Relaxed structures from a DFT study of Rh on Mo's site at the 1/2⟨111⟩ screw dislocation in Mo (Im-3m)

They can include metastable forms and reference structures, such as a clean host or a free molecule. Learned potentials proposed many of the starting structures, and made any amorphous part.

The defect in the perfect supercell (Mo215Rh), relaxed in PBEsol with the first 36 atoms held:
216
Lattice="20.444 0 -0.9035 11.4997 19.9182 0 0 0 8.1315" pbc="T T T"
Mo 7.667 8.853 0
Mo 11.5 11.066 0
Mo 23 13.279 0
Mo 19.166 15.492 0
Mo 10.222 8.853 0.904
Mo 6.389 11.066 0.904
Mo 17.889 13.279 0.904
Mo 21.722 15.492 0.904
Mo 8.944 6.639 1.807
Mo 8.944 11.066 1.807
Mo 20.444 13.279 1.807
Mo 20.444 17.705 1.807
Mo 7.667 8.853 2.711
Mo 11.5 11.066 2.711
Mo 23 13.279 2.711
Mo 19.166 15.492 2.711
Mo 10.222 8.853 3.614
Mo 6.389 11.066 3.614
Mo 17.889 13.279 3.614
Mo 21.722 15.492 3.614
Mo 8.944 6.639 4.518
Mo 8.944 11.066 4.518
Mo 20.444 13.279 4.518
Mo 20.444 17.705 4.518
Mo 7.667 8.853 5.421
Mo 11.5 11.066 5.421
Mo 23 13.279 5.421
Mo 19.166 15.492 5.421
Mo 10.222 8.853 6.325
Mo 6.389 11.066 6.325
Mo 17.889 13.279 6.325
Mo 21.722 15.492 6.325
Mo 8.944 6.639 7.228
Mo 8.944 11.066 7.228
Mo 20.444 13.279 7.228
Mo 20.444 17.705 7.228
Mo 7.665 0 0.001
Mo 15.338 0.003 0
Mo 3.831 2.213 -0.001
Mo 11.5 2.213 -0.001
Rh 19.166 2.214 0.001
Mo 7.666 4.426 0.001
Mo 15.338 4.424 0
Mo 22.995 4.424 0
Mo 3.831 6.637 0
Mo 11.499 6.639 0.001
Mo 19.168 6.633 -0.001
Mo 15.333 8.853 0.001
Mo 23.001 8.855 -0.001
Mo 19.167 11.065 0
Mo 7.667 13.28 0.001
Mo 15.333 13.278 0
Mo 11.498 15.495 0.001
Mo 26.832 15.49 0.002
Mo 15.331 17.708 0
Mo 23 17.706 0.001
Mo 30.665 17.712 0.001
Mo 2.551 0.002 0.904
Mo 10.223 0 0.903
Mo 6.389 2.213 0.905
Mo 14.058 2.213 0.905
Mo 10.223 4.426 0.903
Mo 17.87 4.458 0.915
Mo 6.389 6.639 0.903
Mo 14.058 6.637 0.904
Mo 21.72 6.638 0.903
Mo 17.89 8.85 0.903
Mo 14.056 11.067 0.904
Mo 21.721 11.065 0.903
Mo 10.222 13.28 0.904
Mo 25.556 13.28 0.904
Mo 14.056 15.492 0.903
Mo 17.889 17.705 0.903
Mo 25.558 17.708 0.904
Mo 29.371 19.89 0.914
Mo 5.108 0.001 1.807
Mo 12.779 0.001 1.808
Mo 20.423 0.037 1.783
Mo 1.311 2.213 1.817
Mo 8.946 2.213 1.807
Mo 16.649 2.213 1.784
Mo 5.108 4.426 1.807
Mo 12.779 4.426 1.808
Mo 20.424 4.39 1.782
Mo 16.606 6.649 1.812
Mo 5.111 8.852 1.807
Mo 12.777 8.854 1.808
Mo 20.445 8.85 1.806
Mo 16.611 11.065 1.808
Mo 24.277 11.066 1.808
Mo 12.777 13.279 1.807
Mo 8.945 15.495 1.807
Mo 16.61 15.493 1.806
Mo 24.277 15.492 1.808
Mo 12.776 17.706 1.807
Mo 28.104 17.696 1.813
Mo 7.667 0 2.711
Mo 15.334 0.003 2.711
Mo 3.843 2.213 2.715
Mo 11.501 2.213 2.71
Mo 19.162 2.211 2.737
Mo 7.667 4.425 2.711
Mo 15.335 4.424 2.711
Mo 22.996 4.427 2.71
Mo 3.832 6.638 2.709
Mo 11.501 6.639 2.711
Mo 19.168 6.638 2.71
Mo 15.334 8.85 2.713
Mo 22.999 8.852 2.71
Mo 19.166 11.065 2.71
Mo 7.666 13.279 2.712
Mo 15.333 13.28 2.711
Mo 11.499 15.495 2.711
Mo 26.835 15.496 2.713
Mo 15.332 17.706 2.71
Mo 23.001 17.705 2.711
Mo 2.553 0 3.613
Mo 10.223 0 3.614
Mo 17.89 0.003 3.615
Mo 6.387 2.213 3.615
Mo 14.069 2.213 3.608
Mo 21.719 2.213 3.613
Mo 10.222 4.427 3.614
Mo 17.891 4.424 3.612
Mo 6.388 6.639 3.614
Mo 14.056 6.64 3.615
Mo 21.714 6.625 3.606
Mo 17.889 8.852 3.615
Mo 14.056 11.065 3.615
Mo 21.721 11.066 3.613
Mo 10.221 13.281 3.614
Mo 25.556 13.28 3.614
Mo 14.054 15.493 3.613
Mo 10.223 17.708 3.614
Mo 17.888 17.706 3.614
Mo 25.555 17.706 3.616
Mo 5.11 0.001 4.518
Mo 12.778 0.001 4.517
Mo 20.442 0.003 4.519
Mo 8.944 2.213 4.518
Mo 16.614 2.213 4.519
Mo 5.111 4.426 4.518
Mo 12.778 4.426 4.518
Mo 20.443 4.424 4.517
Mo 16.62 6.625 4.526
Mo 5.111 8.852 4.516
Mo 12.777 8.852 4.519
Mo 20.444 8.853 4.516
Mo 16.611 11.066 4.519
Mo 24.277 11.064 4.518
Mo 12.777 13.279 4.517
Mo 8.944 15.492 4.519
Mo 16.611 15.493 4.517
Mo 24.277 15.493 4.519
Mo 12.769 17.72 4.51
Mo 28.118 17.72 4.526
Mo 7.666 0 5.421
Mo 15.336 0 5.422
Mo 3.819 2.214 5.427
Mo 11.502 2.213 5.42
Mo 19.171 2.216 5.395
Mo 7.666 4.426 5.421
Mo 15.336 4.427 5.423
Mo 3.833 6.639 5.42
Mo 11.5 6.638 5.421
Mo 19.166 6.637 5.421
Mo 22.998 8.849 5.418
Mo 15.335 8.852 5.422
Mo 19.168 11.064 5.421
Mo 7.667 13.279 5.422
Mo 15.332 13.28 5.42
Mo 11.5 15.492 5.42
Mo 26.833 15.493 5.422
Mo 15.332 17.705 5.42
Mo 23 17.706 5.421
Mo 30.665 17.707 5.422
Mo 2.554 0.003 6.324
Mo 10.221 0.001 6.324
Mo 17.909 0.036 6.35
Mo 6.388 2.213 6.325
Mo 14.046 2.213 6.32
Mo 21.684 2.213 6.347
Mo 2.554 4.424 6.324
Mo 10.221 4.426 6.324
Mo 17.91 4.39 6.349
Mo 6.387 6.639 6.325
Mo 14.057 6.639 6.325
Mo 21.728 6.649 6.319
Mo 17.889 8.85 6.325
Mo 14.056 11.065 6.324
Mo 21.723 11.066 6.324
Mo 10.223 13.28 6.325
Mo 25.555 13.278 6.324
Mo 14.054 15.496 6.322
Mo 17.887 17.706 6.325
Mo 25.557 17.707 6.326
Mo 5.11 0.001 7.228
Mo 12.781 0.001 7.229
Mo 8.943 2.213 7.228
Mo 16.578 2.214 7.219
Mo 5.109 4.426 7.228
Mo 12.781 4.426 7.229
Mo 20.462 4.455 7.218
Mo 16.613 6.639 7.229
Mo 20.444 8.85 7.228
Mo 5.111 8.853 7.227
Mo 12.779 8.852 7.229
Mo 16.611 11.066 7.228
Mo 24.277 11.065 7.228
Mo 12.778 13.28 7.228
Mo 8.944 15.495 7.229
Mo 16.611 15.491 7.228
Mo 24.278 15.493 7.229
Mo 12.783 17.696 7.224
Mo 28.113 17.707 7.229
Mo 11.518 19.887 8.12
